Relaxed structures: amorphous SiO2/HfO2 with an oxide layer of 50% Ba and 50% Be

Each slab has the added oxide between SiO2 below and HfO2 above. Learned potentials melted, quenched and relaxed it. DFT then relaxed only its middle, for up to 12 steps.

A slab (Ba4Be4Hf24O104Si24), relaxed in r2SCAN:
160
Lattice="10.5 0 0 0 10.5 0 0 0 29" pbc="T T F"
O 5.676 0.878 5.346
O 5.989 3.707 5.478
O 4.788 8.552 5.562
O 7.83 5.786 5.753
O 5.156 6.067 6.108
Si 5.959 2.256 6.228
O -0.001 6.681 6.201
O 2.629 6.923 6.24
Si 5.198 10.013 6.165
Si 6.423 5.077 6.254
Si 4.192 7.309 6.468
O 2.158 2.069 6.622
O 1.403 4.589 6.617
Si 8.938 6.659 6.608
O 8.448 8.192 6.601
O 8.978 0.225 6.836
O 3.774 10.405 6.834
O 7.445 2.252 6.851
Si 1.363 6.176 6.941
O 10.113 2.678 7.144
O 6.44 9.789 7.186
O 4.737 2.256 7.328
Si 1.163 3.161 7.304
Si 3.377 1.341 7.418
Si 8.837 1.728 7.449
Si 8.029 9.513 7.394
O 6.666 4.734 7.848
O 8.926 6.031 8.119
O 4.245 7.67 8.065
O 1.363 6.406 8.568
O 6.693 7.176 8.689
Si 7.486 5.762 8.802
O 2.813 1.052 8.915
O 1.645 3.34 8.859
O 8.263 9.516 9.004
O 8.643 1.626 9.056
Si 5.213 7.354 9.306
Si 2.588 2.504 9.883
O 4.822 5.898 9.941
O 0.357 8.38 9.94
Si 1.071 6.863 10.037
Si 9.336 8.956 10.149
O 7.798 5.343 10.34
O 5.093 8.526 10.343
O 3.504 3.768 10.385
Si 8.786 1.34 10.628
O 10.425 5.96 10.732
O 2.405 6.495 10.844
Si 3.681 5.348 10.973
O 8.632 7.736 11.04
O 9.442 10.366 10.983
O 9.716 2.576 11.134
O 2.073 1.906 11.311
Si 8.912 6.073 11.273
O 7.433 1.376 11.574
Ba 6.386 9.069 12.182
Si 9.702 3.43 12.489
O 9.122 4.957 12.502
O 3.96 5.365 12.512
Si 1.959 2.267 12.89
O 0.737 3.434 13.084
Si 7.315 1.703 13.202
O 5.882 2.379 13.49
O 8.623 2.685 13.497
O 8.096 7.12 13.504
O 1.453 0.939 13.616
O 3.287 2.836 13.639
O 7.361 0.383 14.076
Ba 10.478 8.04 14.076
O 5.785 8.103 14.458
Si 4.708 2.775 14.564
Ba 2.663 5.285 14.629
O 9.82 10.438 14.616
Si 7.269 7.534 14.84
Be 8.376 10.108 14.955
Si 0.762 0.514 15.052
O 5.103 4.189 15.199
Be 4.721 8.006 15.541
Ba 9.034 4.386 15.566
O 8.102 8.732 15.564
O 1.602 9.75 15.597
O 4.342 1.744 15.759
O 0.378 6.295 15.822
O 7.144 6.274 15.928
O 4.397 6.53 15.922
O 0.614 1.769 16.049
Be 5.55 5.435 16.087
O 3.992 8.824 16.544
Be 2.61 9.425 16.746
Hf 4.066 1.737 17.743
O 5.636 5.438 17.706
O 2.384 5.628 17.694
O 9.114 0.36 17.816
O 5.938 2.824 17.83
O 9.19 5.46 17.751
Hf 0.483 6.651 17.794
O 1.956 8.177 17.768
O 2.257 2.834 17.891
O 9.171 2.845 17.873
Hf 3.995 6.952 17.891
O 9.3 7.963 17.924
O 2.689 0.179 17.97
O 5.934 7.936 17.954
Hf 0.405 1.65 18.082
Hf 7.577 6.747 18.075
O 5.546 0.394 18.314
Hf 7.449 1.485 18.412
Hf 5.695 4.221 19.344
Hf 2.333 4.287 19.321
Hf 9.284 9.409 19.331
Hf 9.272 4.216 19.4
O 0.535 5.328 19.425
Hf 2.071 9.331 19.426
Hf 5.902 9.273 19.412
O 0.504 0.122 19.453
O 7.461 5.339 19.559
O 4.024 5.46 19.619
O 4.071 2.802 19.73
O 3.978 8.383 19.698
O 7.557 0.024 19.772
O 0.449 2.832 19.811
O 7.587 8.033 19.833
O 7.536 2.805 19.901
O 0.5 8.086 19.882
O 2.268 3.987 21.506
O 5.765 3.99 21.506
O 9.259 3.991 21.506
O 2.267 9.237 21.507
O 5.766 9.241 21.507
O 9.259 9.242 21.508
O 2.271 1.461 21.698
O 5.771 1.464 21.703
O 9.271 1.466 21.704
O 2.272 6.712 21.699
O 5.772 6.714 21.704
O 9.27 6.716 21.704
Hf 0.521 2.578 21.99
Hf 4.021 2.579 21.99
Hf 7.52 2.581 21.993
Hf 0.522 7.828 21.991
Hf 4.022 7.828 21.992
Hf 7.52 7.831 21.995
Hf 2.272 5.241 23.089
Hf 5.771 5.241 23.092
Hf 9.27 5.244 23.091
Hf 2.271 10.492 23.09
Hf 5.771 10.493 23.093
Hf 9.27 10.495 23.093
O 0.524 1.14 23.517
O 4.019 1.14 23.517
O 7.522 1.143 23.519
O 0.518 3.949 23.458
O 4.021 3.948 23.462
O 7.516 3.951 23.465
O 0.523 6.389 23.516
O 4.021 6.39 23.517
O 7.522 6.393 23.519
O 0.518 9.199 23.46
O 4.022 9.199 23.463
O 7.516 9.202 23.467

A slab (Ba4Be4Hf24O104Si24), relaxed in r2SCAN:
160
Lattice="10.5 0 0 0 10.5 0 0 0 29" pbc="T T F"
O 1.223 1.496 5.496
O 0.797 4.043 5.489
O 8.543 4.627 5.465
O 10.306 6.548 5.487
O 5.775 4.204 5.726
O 3.434 2.932 5.78
O 0.224 9.252 5.825
Si 10.056 5 5.97
Si 1.808 2.898 6.105
Si 1.114 0.074 6.277
Si 7.151 4.893 6.289
O 6.842 6.506 6.321
O 2.092 7.518 6.317
O 2.669 10.062 6.331
Si 0.482 7.724 6.369
O 4.549 8.046 6.627
Si 4.738 3.371 6.683
Si 3.081 8.616 6.965
Si 5.918 7.465 7.258
O 5.706 2.26 7.454
O 0.391 0.531 7.646
O 10.038 4.964 7.601
O 1.788 3.089 7.743
O 7.397 4.171 7.736
O 6.677 8.809 7.74
O 8.363 1.619 7.831
O 4.088 4.281 7.88
O 0.072 7.45 7.945
Si 7.131 2.637 8.22
Si 9.507 0.617 8.453
O 2.691 8.867 8.53
Si 2.647 4.184 8.615
O 1.87 5.605 8.605
Si 0.286 5.98 8.625
O 5.611 6.534 8.55
O 8.942 9.605 8.558
Si 7.537 9.067 9.086
O 6.874 2.624 9.831
O 7.735 7.617 9.757
O 9.576 1 10.037
Si 6.365 6.77 9.961
O 3.065 3.752 10.114
O 10.209 6.002 10.107
Si 2.853 9.299 10.068
O 6.8 10.092 10.118
O 4.161 10.273 10.104
O 1.619 10.257 10.592
O 5.329 7.689 10.73
O 6.779 5.512 10.852
Si 5.463 10.278 11.031
O 3.005 8.081 11.123
O 9.076 3.908 11.323
Si 6.695 2.424 11.409
Si 10.195 5.032 11.386
Si 9.226 0.592 11.573
O 1.094 4.298 11.595
O 5.629 1.246 11.728
Si 2.559 3.636 11.656
O 2.469 2 11.899
Si 1.583 0.662 11.95
O 8.098 1.768 12.103
Si 4.38 7.788 12.11
O 8.84 9.709 12.22
O 0.07 1.173 12.327
O 6.253 3.648 12.373
Si 6.389 5.29 12.407
O 5.184 9.35 12.364
Be 9.036 3.017 12.539
O 9.93 5.961 12.723
O 5.154 6.32 12.749
O 3.343 4.182 12.912
O 2.066 10.265 13.196
O 3.506 7.989 13.525
O 7.502 5.643 13.56
Be 3.297 9.514 13.791
O 9.195 3.593 13.917
Si 9.05 5.191 13.921
Ba 0.041 8.44 13.859
Ba 6.649 9.969 14.501
Ba 3.214 2.205 14.645
O 4.014 10.247 14.936
Ba 3.739 5.88 14.996
O 9.708 5.793 15.264
O 5.128 3.573 15.71
O 8.784 9.108 15.682
O 1.551 4.263 15.948
Be 3.683 9.198 16.03
Be 0.26 5.074 16.096
O 2.192 8.552 16.127
O 4.971 8.289 16.338
O 3.355 2.325 17.479
O 7.248 2.502 17.612
Hf 5.358 3.582 17.561
Hf 8.807 9.265 17.58
O 0.092 10.43 17.628
O 6.983 10.372 17.576
O 3.628 4.942 17.711
O 6.997 4.992 17.736
O 10.442 5.15 17.67
O 10.451 2.642 17.754
O 3.578 9.959 17.837
Hf 1.851 3.634 17.866
Hf 1.595 9.047 17.921
Hf 5.543 8.976 18.057
Hf 8.751 3.724 18.154
O 7.411 7.903 18.317
O 10.236 7.944 18.257
O 2.048 7.366 18.997
Hf 3.522 1.058 19.163
Hf 7.048 1.167 19.216
O 5.248 2.183 19.187
Hf 0.204 6.314 19.248
O 5.092 7.391 19.209
Hf 0.03 1.185 19.255
Hf 3.588 6.093 19.311
Hf 6.883 6.228 19.257
O 1.812 2.218 19.457
O 8.782 10.33 19.618
O 8.759 2.423 19.658
O 1.767 4.923 19.667
O 8.802 5.274 19.674
O 1.73 10.216 19.708
O 5.366 10.244 19.74
O 5.305 4.928 19.768
O 0.031 0.917 21.375
O 3.538 0.913 21.369
O 7.043 0.914 21.37
O 0.041 6.169 21.383
O 3.547 6.168 21.375
O 7.042 6.166 21.378
O 0.038 3.643 21.573
O 3.542 3.64 21.56
O 7.041 3.639 21.569
O 0.036 8.888 21.575
O 3.537 8.888 21.569
O 7.041 8.886 21.571
Hf 1.792 4.759 21.859
Hf 5.291 4.757 21.857
Hf 8.789 4.758 21.865
Hf 1.787 10.005 21.858
Hf 5.29 10.002 21.852
Hf 8.787 10.006 21.859
Hf 0.037 2.17 22.959
Hf 3.539 2.17 22.951
Hf 7.038 2.166 22.956
Hf 0.038 7.422 22.969
Hf 3.54 7.419 22.962
Hf 7.039 7.418 22.965
O 1.787 0.878 23.326
O 5.29 0.874 23.321
O 8.785 0.875 23.332
O 1.797 6.127 23.334
O 5.29 6.124 23.335
O 8.788 6.126 23.341
O 1.792 3.319 23.381
O 5.286 3.316 23.382
O 8.787 3.317 23.389
O 1.788 8.57 23.389
O 5.289 8.568 23.385
O 8.787 8.569 23.393

A slab (Ba4Be4Hf24O104Si24), relaxed in r2SCAN:
160
Lattice="10.5 0 0 0 10.5 0 0 0 29" pbc="T T F"
O 4.267 8.167 5.399
O 4.216 2.88 5.527
O 5.078 5.465 5.452
O 3.462 0.288 5.642
O 9.48 2.924 5.839
O 1.594 2.156 5.921
O 6.843 3.628 5.891
O 1.657 8.867 6.038
Si 5.203 6.975 6.078
Si 3.259 9.254 6.149
Si 3.172 1.799 6.198
Si 5.261 3.991 6.152
O 6.788 7.422 6.18
O 10.28 0.239 6.274
O 8.656 5.58 6.362
O 9.494 8.159 6.41
Si 0.085 1.847 6.47
Si 8.335 3.964 6.466
Si 8.275 7.118 6.842
Si 0.212 9.227 6.761
O 4.516 6.729 7.518
O 3.715 9.208 7.719
O 3.427 1.845 7.809
O 4.916 3.97 7.764
O 8.313 3.641 8.046
O 0.013 2.103 8.072
O 6.71 9.649 8.087
O 0.502 9.185 8.38
O 8.092 7.309 8.462
Si 3.869 7.798 8.517
Si 4.4 2.756 8.738
Si 9.313 2.744 8.94
O 2.362 7.375 8.945
Si 7.711 8.852 8.896
O 5.733 1.923 9.133
O 8.549 1.404 9.383
Si 1.403 8.555 9.611
O 4.76 8.177 9.829
O 3.67 3.481 9.929
O 8.546 9.338 10.149
O 2.514 9.669 10.147
O 9.467 3.708 10.226
O 1.371 4.285 10.635
Si 8.634 0.434 10.688
Si 5.795 1.34 10.743
Ba 6.536 4.941 10.784
Si 3.962 9.261 10.782
O 4.681 0.165 10.973
O 0.701 8.144 10.97
Si 2.899 4.296 11.085
O 3.539 5.821 11.051
O 7.145 0.676 11.303
Si 10.416 4.491 11.281
O 10.082 6.07 11.302
O 9.854 0.711 11.603
O 5.459 2.587 11.711
O 3.696 8.378 12.127
Si 3.369 6.786 12.381
Si 0.242 7.189 12.379
O 3.11 3.602 12.494
Be 4.231 2.566 12.703
O 7.855 4.945 12.65
O 10.283 3.942 12.806
Ba 1.337 0.152 12.861
O 1.82 6.68 12.862
O 10.335 8.541 13.239
O 4.453 6.104 13.353
Si 9.113 4.851 13.62
O 4.12 1.616 13.837
O 9.958 6.3 13.788
O 5.94 7.784 14.579
Si 5.248 6.324 14.797
Be 3.198 2.127 14.927
O 1.67 1.749 14.972
Ba 6.405 2.062 15.146
O 8.796 4.221 15.068
O 6.304 5.173 15.133
Hf 9.616 8.274 15.16
Ba 1.724 5.064 15.297
O 7.851 9.375 15.396
O 0.326 10.066 15.534
Si 6.366 8.835 15.734
Be 7.748 5.278 15.808
O 4.021 6.473 15.842
O 8.392 6.755 15.94
O 5.289 10.07 15.872
O 3.708 3.121 15.959
Si 1.081 0.832 16.17
O 0.341 7.407 16.466
O 2.375 0.614 17.231
O 6.021 8.103 17.214
O 0.187 1.679 17.262
O 7.805 1.819 17.451
O 0.089 4.754 17.537
O 8.024 4.801 17.501
Hf 4.278 10.142 17.645
O 5.053 1.522 17.703
O 5.367 4.927 17.664
O 2.797 5.029 17.749
Hf 9.432 6.526 17.69
O 3.15 8.406 17.691
Hf 9.31 3.129 17.921
Hf 4.163 3.358 17.878
Hf 4.232 6.627 17.887
O 8.782 8.515 18.005
Be 9.37 9.708 18.758
O 0.361 9.98 19.031
Hf 1.445 1.298 19.111
Hf 6.698 1.455 19.077
Hf 1.398 4.874 19.148
Hf 1.721 8.379 19.139
Hf 7.008 8.375 19.08
O 5.728 10.018 19.06
Hf 6.763 4.933 19.153
O 0.474 6.754 19.154
O 5.698 6.769 19.341
O 0.307 3.033 19.391
O 2.825 2.973 19.403
O 5.656 3.195 19.432
O 8.216 6.539 19.527
O 8.183 3.191 19.603
O 2.964 6.686 19.617
O 2.911 10.231 19.577
O 8.209 10.28 19.603
O 1.776 1.404 21.231
O 7.025 1.401 21.231
O 1.775 4.902 21.233
O 7.023 4.903 21.233
O 1.775 8.403 21.23
O 7.026 8.399 21.23
O 4.303 1.403 21.432
O 9.555 1.4 21.431
O 4.303 4.906 21.431
O 9.553 4.897 21.432
O 4.304 8.404 21.429
O 9.554 8.401 21.428
Hf 8.442 3.149 21.717
Hf 3.193 3.154 21.715
Hf 8.443 6.65 21.715
Hf 3.192 6.655 21.716
Hf 3.193 10.152 21.716
Hf 8.444 10.151 21.715
Hf 0.531 1.399 22.818
Hf 5.778 1.401 22.818
Hf 0.529 4.898 22.818
Hf 5.778 4.903 22.819
Hf 0.528 8.399 22.817
Hf 5.78 8.401 22.817
O 9.885 3.148 23.243
O 1.826 3.15 23.189
O 4.633 3.155 23.244
O 7.073 3.151 23.187
O 9.886 6.649 23.24
O 1.827 6.653 23.189
O 4.635 6.655 23.242
O 7.077 6.654 23.19
O 9.885 10.149 23.242
O 1.826 10.151 23.189
O 4.635 10.152 23.242
O 7.075 10.154 23.187

A slab (Ba4Be4Hf24O104Si24), relaxed in r2SCAN:
160
Lattice="10.5 0 0 0 10.5 0 0 0 29" pbc="T T F"
O 6.141 0.869 5.409
O 4.824 8.987 5.53
O 6.362 3.542 5.635
O 5.346 5.989 5.587
O 8.602 1.873 5.696
O 3.577 0.885 6.029
Si 7.016 2.098 6.036
Si 4.957 0.007 6.137
O 0.947 1.643 6.17
O 10.083 3.88 6.159
O 9.335 6.486 6.22
Si 5.143 7.518 6.197
O 1.465 5.712 6.263
Si 9.977 2.309 6.504
Si 5.979 4.816 6.565
Si 10.425 5.354 6.715
O 6.708 7.78 6.677
Si 2.174 0.802 6.85
O 1.809 9.721 6.821
Si 7.979 6.825 7.095
O 3.753 7.246 7.06
O 7.331 5.355 7.284
Si 2.366 6.455 7.414
O 6.782 2.084 7.648
O 5.356 10.391 7.734
O 5.014 4.557 7.846
O 1.222 7.476 7.959
O 9.706 1.882 8.051
Si 1.21 9.049 8.169
O 10.347 5.186 8.33
O 2.41 1.189 8.446
O 8.545 7.534 8.415
O 10.334 9.829 8.444
Si 6.513 0.741 8.505
O 2.702 5.34 8.541
O 7.905 10.429 8.524
Si 9.359 0.531 8.885
Si 4.13 4.897 9.162
O 2.155 9.191 9.454
Si 2.94 2.053 9.719
O 4.001 3.302 9.676
Si 9.707 5.262 9.81
O 8.043 5.464 9.899
O 6.096 1.081 10.025
Si 8.328 7.117 9.972
O 1.641 2.781 10.292
O 4.634 5.869 10.278
O 9.589 0.842 10.443
O 9.897 6.808 10.466
O 3.586 0.977 10.769
O 10.036 4.075 10.802
O 7.242 7.834 10.897
Si 5.085 0.571 11.18
Ba 2.564 7.725 11.177
O 5.229 9.478 11.447
Si 0.845 3.411 11.52
Ba 6.189 4.636 11.836
Si 10.152 0.726 11.968
Si 6.16 8.271 12.096
O 0.386 2.148 12.406
O 1.557 4.566 12.391
O 0.51 9.965 12.405
O 5.479 1.377 12.527
O 5.178 7.163 12.665
O 8.753 0.869 12.824
O 7.122 8.886 13.252
Be 1.087 4.78 13.817
O 7.463 5.548 13.767
Si 5.547 1.915 14.042
O 4.678 3.291 14.15
O 10.171 5.312 14.282
Si 8.454 1.203 14.352
O 7.101 2.088 14.405
Si 8.667 5.911 14.694
Si 7.485 8.83 14.826
Ba 0.768 9.483 14.874
O 1.648 3.848 14.988
O 8.561 7.567 15.094
O 8.362 10.216 15.096
O 4.865 1.019 15.21
O 9.564 2.02 15.167
Ba 4.512 6.51 15.234
O 2.099 7.321 15.205
Hf 3.349 2.705 15.662
O 6.11 8.871 15.7
O 2.071 1.206 15.915
Hf 10.371 3.711 15.943
O 8.69 5.113 16.169
Be 1.827 7.158 16.665
O 3.734 4.052 16.998
Hf 5.426 10.465 17.01
O 3.599 9.584 17.225
O 0.391 7.534 17.442
O 7.636 2.249 17.488
O 0.132 2.413 17.544
O 0.471 4.934 17.504
O 4.088 1.642 17.604
O 3.119 6.873 17.633
O 7.42 10.111 17.59
O 0.333 10.27 17.598
Hf 2.208 0.658 17.853
Hf 9.311 6.174 17.884
O 7.318 6.938 17.933
Hf 9.059 0.865 17.971
O 5.834 4.66 18.73
Be 6.171 6.152 18.689
Be 2.388 6.035 18.754
Hf 4.035 3.34 18.904
O 5.446 9.613 18.924
Hf 3.727 8.42 19.005
Hf 7.338 3.289 19.112
Hf 0.505 3.595 19.136
O 9.032 4.601 19.101
Hf 7.319 8.698 19.092
Hf 0.336 8.766 19.126
O 2.341 4.604 19.281
O 2.17 9.726 19.341
O 2.106 2.088 19.384
O 9.07 9.831 19.382
O 9.123 2.04 19.622
O 5.648 2.222 19.625
O 5.477 7.201 19.577
O 9.236 7.351 19.559
O 1.971 7.222 19.671
O 0.353 3.241 21.238
O 3.846 3.243 21.236
O 7.354 3.24 21.235
O 0.352 8.49 21.233
O 3.847 8.493 21.233
O 7.354 8.491 21.231
O 0.356 0.714 21.428
O 3.854 0.718 21.427
O 7.356 0.716 21.429
O 0.357 5.963 21.429
O 3.854 5.966 21.428
O 7.356 5.965 21.423
Hf 2.104 1.835 21.721
Hf 5.606 1.833 21.719
Hf 9.107 1.832 21.721
Hf 2.105 7.084 21.719
Hf 5.607 7.082 21.714
Hf 9.107 7.081 21.716
Hf 0.356 4.497 22.822
Hf 3.855 4.5 22.819
Hf 7.357 4.499 22.816
Hf 0.355 9.746 22.818
Hf 3.854 9.749 22.817
Hf 7.356 9.745 22.816
O 2.106 0.399 23.247
O 5.605 0.397 23.246
O 9.106 0.395 23.247
O 2.104 3.207 23.193
O 5.604 3.208 23.187
O 9.106 3.205 23.191
O 2.107 5.65 23.249
O 5.608 5.648 23.243
O 9.104 5.648 23.245
O 2.103 8.457 23.189
O 5.605 8.456 23.182
O 9.104 8.454 23.185

A slab (Ba4Be4Hf24O104Si24), relaxed in r2SCAN:
160
Lattice="10.5 0 0 0 10.5 0 0 0 29" pbc="T T F"
O 1.266 4.502 5.449
O 9.204 5.132 5.626
O 0.423 7.21 5.558
O 2.024 1.841 5.775
O 6.231 4.824 5.814
O 1.295 9.807 5.842
O 7.524 7.031 5.883
Si 0.225 5.643 6.014
O 9.134 9.117 5.997
O 6.347 9.361 5.964
O 3.734 3.728 6.158
Si 7.704 5.474 6.22
Si 2.143 3.384 6.278
Si 0.193 8.676 6.282
Si 7.675 8.526 6.444
O 3.873 10.435 6.366
Si 2.305 0.413 6.508
Si 4.957 4.532 6.843
Si 5.14 9.681 7.039
O 4.251 5.845 7.481
O 0.579 5.734 7.607
O 1.551 3.405 7.82
O 7.866 5.01 7.769
O 4.654 8.32 7.778
O 0.396 8.59 7.874
O 2.048 0.667 8.092
O 5.615 3.677 8.059
O 7.579 8.41 8.07
O 5.914 10.472 8.241
O 7.849 2.363 8.508
Si 7.139 3.821 8.588
Si 4.088 7.032 8.568
Si 1.022 4.642 8.732
O 2.556 7.418 8.919
Si 7.001 9.549 9.064
Si 1.189 8.236 9.222
O 8.251 10.493 9.451
Si 2.391 0.422 9.673
O 10.221 4.631 9.711
O 2.239 4.98 9.759
Si 7.84 1.494 9.911
O 4.936 6.801 9.91
O 3.95 0.154 10.041
O 0.145 7.318 10.129
O 1.619 9.534 10.067
O 7.122 4.213 10.157
O 6.178 9.234 10.415
O 1.959 1.69 10.545
O 6.334 1.355 10.632
Si 10.116 5.88 10.765
Si 5.334 0.077 10.867
O 8.846 2.07 10.998
Si 2.268 5.131 11.387
O 8.652 5.922 11.418
Si 4.869 6.688 11.527
Si 7.38 4.836 11.646
O 3.34 6.238 11.847
O 10.343 0.032 11.861
O 0.791 5.64 11.896
O 6.017 5.683 11.982
Si 2.005 2.228 12.098
O 2.671 3.747 12.05
Si 9.742 1.428 12.211
O 0.424 2.552 12.479
O 5.15 7.933 12.484
O 5.061 10.477 12.466
O 7.522 3.912 12.9
Ba 0.778 8.6 12.855
O 2.748 1.523 13.276
Si 4.717 9.179 13.446
O 8.819 1.355 13.561
O 3.196 8.946 13.87
Ba 6.149 2.057 13.957
O 5.735 9.19 14.703
O 9.069 9.46 14.783
Si 9.039 0.56 15.014
Ba 1.294 3.07 15.054
Ba 6.378 6.73 15.288
O 0.91 8.537 15.363
O 3.493 6.587 15.65
O 10.449 1.039 15.691
O 7.672 1.089 15.732
Be 9.946 8.708 15.802
O 0.77 5.573 15.893
Hf 2.747 8.691 15.927
O 3.918 10.469 15.998
Be 2.268 5.753 16.131
Be 5.251 9.622 16.202
O 9.407 7.918 17.017
O 4.872 8.185 17.058
O 2.734 4.773 17.295
O 2.153 2.115 17.403
O 5.579 2.369 17.366
O 1.98 9.982 17.535
O 5.905 10.322 17.476
O 9.196 2.438 17.552
O 5.867 5.48 17.618
Hf 0.058 6.366 17.605
O 2.088 7.351 17.582
O 8.762 5.396 17.718
O 9.102 10.389 17.681
Hf 3.935 1.075 17.766
Hf 7.453 1.19 17.801
Hf 0.34 1.06 17.867
Hf 3.998 6.377 17.883
Be 7.36 6.048 18.404
O 7.277 7.661 18.759
Hf 2.195 3.638 18.981
Hf 5.641 3.749 18.995
Hf 9.125 3.783 19.027
Hf 9.006 8.882 18.974
Hf 5.622 8.954 19.017
Hf 1.981 8.765 19.132
O 0.455 5.055 19.239
O 0.197 7.742 19.249
O 0.457 2.547 19.276
O 3.909 2.569 19.257
O 7.342 2.601 19.258
O 3.913 7.768 19.377
O 3.957 10.34 19.385
O 3.922 5.075 19.503
O 7.344 10.248 19.513
O 0.4 10.283 19.516
O 7.321 5.05 19.602
O 2.132 3.907 21.15
O 2.127 9.153 21.15
O 5.636 3.899 21.153
O 9.132 3.902 21.15
O 5.633 9.15 21.155
O 9.124 9.153 21.153
O 2.13 6.43 21.335
O 5.629 6.423 21.343
O 9.127 6.427 21.34
O 2.132 1.177 21.351
O 5.633 1.174 21.358
O 9.13 1.178 21.354
Hf 0.379 0.063 21.639
Hf 3.88 0.063 21.645
Hf 7.381 0.06 21.646
Hf 0.379 5.312 21.628
Hf 3.878 5.31 21.633
Hf 7.379 5.308 21.633
Hf 2.133 2.649 22.736
Hf 5.634 2.645 22.74
Hf 9.134 2.648 22.738
Hf 2.129 7.893 22.729
Hf 5.63 7.891 22.733
Hf 9.128 7.892 22.732
O 0.381 3.938 23.101
O 3.88 3.937 23.105
O 7.384 3.936 23.108
O 0.375 9.182 23.104
O 3.875 9.181 23.108
O 7.378 9.18 23.113
O 0.383 1.497 23.167
O 3.882 1.497 23.172
O 7.384 1.495 23.174
O 0.38 6.742 23.155
O 3.877 6.741 23.159
O 7.379 6.739 23.16

A slab (Ba4Be4Hf24O104Si24), relaxed in r2SCAN:
160
Lattice="10.5 0 0 0 10.5 0 0 0 29" pbc="T T F"
O 4.432 2.27 5.386
O 1.666 3.479 5.503
O 6.175 0.134 5.672
O 9.395 3.806 5.731
O 7.003 2.709 5.804
Si 5.783 1.675 6.114
Si 3.135 2.977 6.12
O 8.606 9.774 6.055
O 7.207 5.324 6.346
O 6.801 7.912 6.328
O 0.163 8.031 6.378
Si 0.353 3.848 6.455
Si 7.929 3.869 6.457
Si 7.053 9.508 6.498
O 0.58 0.2 6.612
O 3.737 4.37 6.685
O 2.503 6.864 6.831
Si 10.016 9.482 6.795
O 2.725 1.775 7.125
O 0.433 5.36 7.072
Si 6.63 6.561 7.233
Si 0.928 6.899 7.284
Si 3.577 5.791 7.43
O 5.041 6.431 7.522
Si 1.262 1.297 7.615
O 0.365 2.667 7.601
O 5.627 1.62 7.748
O 8.175 3.65 8.044
O 6.676 9.743 8.071
O 9.646 9.429 8.363
O 7.392 6.573 8.678
Si 6.426 0.661 8.806
O 0.65 7.372 8.84
O 2.892 5.455 8.862
O 1.536 0.612 9.043
O 7.923 1.244 9.068
Si 8.217 2.791 9.362
Si 10.208 8.487 9.558
O 9.664 3.052 10.046
O 5.736 0.37 10.189
Si 7.777 6.751 10.259
O 7.04 3.289 10.368
Si 3.041 5.03 10.419
O 8.965 7.862 10.37
Si 1.139 0.43 10.597
O 2.914 3.41 10.74
O 0.57 9.386 10.662
O 8.401 5.395 10.913
O 4.467 5.536 10.928
O 1.845 5.783 11.234
O 6.497 7.088 11.204
O 2.526 0.766 11.343
O 0.065 1.272 11.534
Si 9.996 2.815 11.61
Si 7.599 4.153 11.623
Si 5.721 0.574 11.812
Si 3.271 2.17 11.75
O 4.841 1.984 11.893
Si 5.501 6.083 12.047
O 0.547 3.817 12.275
O 4.742 9.851 12.264
O 8.627 3.171 12.428
O 6.405 4.753 12.505
Si 1.183 5.271 12.62
O 7.009 0.646 12.71
O 2.707 2.418 13.279
O 0.176 6.365 13.267
O 4.83 6.503 13.4
Ba 0.641 9.119 13.574
O 2.357 5.02 13.719
O 3.017 8.537 13.778
Si 4.266 9.572 13.785
Be 3.053 3.687 14.06
Be 2.718 1.228 14.377
O 4.043 0.509 14.519
Be 4.202 7.491 14.462
O 8.409 6.089 14.667
O 5.31 8.719 14.676
Si 9.948 6.241 14.828
O 1.485 0.641 15.068
Ba 6.8 0.374 15.239
Ba 6.245 5.074 15.347
O 3.554 3.73 15.458
O 0.334 5.038 15.52
O 10.49 7.607 15.589
O 3.642 6.856 15.833
Hf 2.331 5.33 15.915
O 7.52 2.952 16.089
Be 2 0.078 16.42
Ba 10.416 2.654 16.658
O 1.99 9.196 17.166
O 2.193 1.215 17.5
O 2.15 4.041 17.488
O 8.774 9.059 17.529
O 5.319 1.309 17.626
O 1.803 6.57 17.627
O 5.465 9.062 17.619
O 8.59 1.225 17.662
O 5.287 3.859 17.695
O 8.842 6.549 17.7
O 5.564 6.566 17.673
Hf 0.021 7.849 17.702
Hf 3.724 7.883 17.783
Hf 6.976 2.546 17.909
Hf 3.65 2.696 18.023
Hf 7.153 7.922 18.132
O 0.025 4.179 18.967
O 7.34 4.166 19.083
O 0.211 9.313 19.1
Hf 1.843 0.047 19.183
Hf 8.938 0.024 19.169
Hf 1.792 5.21 19.198
Hf 5.377 5.252 19.195
Hf 5.363 10.469 19.2
Hf 8.971 5.328 19.282
O 3.566 9.359 19.27
O 3.578 4.104 19.527
O 3.669 6.655 19.488
O 7.146 9.359 19.514
O 0.153 6.688 19.629
O 0.158 1.257 19.657
O 3.635 1.411 19.657
O 7.039 1.373 19.694
O 7.114 6.641 19.721
O 1.879 0.232 21.316
O 5.38 0.235 21.316
O 8.886 0.231 21.317
O 1.878 5.481 21.317
O 5.377 5.484 21.315
O 8.886 5.483 21.317
O 1.878 2.76 21.512
O 5.375 2.763 21.509
O 8.876 2.76 21.514
O 1.875 8.01 21.516
O 5.375 8.011 21.513
O 8.872 8.009 21.515
Hf 0.127 1.647 21.8
Hf 3.626 1.648 21.8
Hf 7.125 1.65 21.801
Hf 0.124 6.897 21.803
Hf 3.624 6.899 21.802
Hf 7.123 6.898 21.803
Hf 1.878 4.233 22.901
Hf 5.375 4.234 22.9
Hf 8.879 4.233 22.901
Hf 1.876 9.484 22.902
Hf 5.375 9.484 22.901
Hf 8.876 9.483 22.902
O 0.127 0.277 23.274
O 3.625 0.279 23.273
O 7.127 0.278 23.271
O 0.127 3.087 23.324
O 3.628 3.088 23.326
O 7.124 3.088 23.325
O 0.128 5.528 23.276
O 3.626 5.529 23.274
O 7.127 5.527 23.272
O 0.123 8.337 23.326
O 3.626 8.339 23.327
O 7.121 8.337 23.329
